Relaxed crystal structures

Rb4K2Fe2O5 (C2/m), relaxed in r2SCAN:
{"group": "C2/m", "cell": {"a": 6.932, "b": 11.64, "c": 6.872, "beta": 91.88}, "sites": [["Rb", "4g", 0, 0.2441, 0], ["Rb", "4i", 0.3361, 0, 0.6807], ["K", "4h", 0, 0.2186, 0.5], ["Fe", "4i", 0.1957, 0, 0.1948], ["O", "2a", 0, 0, 0], ["O", "8j", 0.2077, 0.3627, 0.7129]]}

Rb3FeO3 (P21/m), relaxed in r2SCAN:
{"group": "P2_1/m", "cell": {"a": 7.954, "b": 5.778, "c": 8.018, "beta": 119.52}, "sites": [["Rb", "2e", 0.0966, 0.25, 0.3721], ["Rb", "2e", 0.2678, 0.25, 0.8865], ["Rb", "2e", 0.6463, 0.25, 0.7546], ["Fe", "2e", 0.6509, 0.25, 0.3355], ["O", "2e", 0.4085, 0.25, 0.2763], ["O", "2e", 0.6879, 0.25, 0.1411], ["O", "2e", 0.8646, 0.25, 0.5547]]}

Rb3FeO3 (P63/m), relaxed in r2SCAN:
{"group": "P6_3/m", "cell": {"a": 8.063, "c": 5.804}, "sites": [["Rb", "6h", 0.3606, 0.2691, 0.25], ["Fe", "2c", "1/3", "2/3", 0.25], ["O", "6h", 0.1227, 0.4307, 0.25]]}

K3FeO5 (I4/mcm), relaxed in r2SCAN:
{"group": "I4/mcm", "cell": {"a": 7.292, "c": 11.269}, "sites": [["K", "4a", 0, 0, 0.25], ["K", "8h", 0.18, 0.68, 0], ["Fe", "4b", 0, 0.5, 0.25], ["O", "4c", 0, 0, 0], ["O", "16l", 0.1285, 0.6285, 0.3356]]}

RbK2FeO5 (I4/mcm), relaxed in r2SCAN:
{"group": "I4/mcm", "cell": {"a": 7.443, "c": 11.333}, "sites": [["Rb", "4a", 0, 0, 0.25], ["K", "8h", 0.1794, 0.6794, 0], ["Fe", "4b", 0, 0.5, 0.25], ["O", "4c", 0, 0, 0], ["O", "16l", 0.1258, 0.6258, 0.3353]]}

Rb3FeO5 (I4/mcm), relaxed in r2SCAN:
{"group": "I4/mcm", "cell": {"a": 7.603, "c": 11.816}, "sites": [["Rb", "4a", 0, 0, 0.25], ["Rb", "8h", 0.182, 0.682, 0], ["Fe", "4b", 0, 0.5, 0.25], ["O", "4c", 0, 0, 0], ["O", "16l", 0.1234, 0.6234, 0.3317]]}
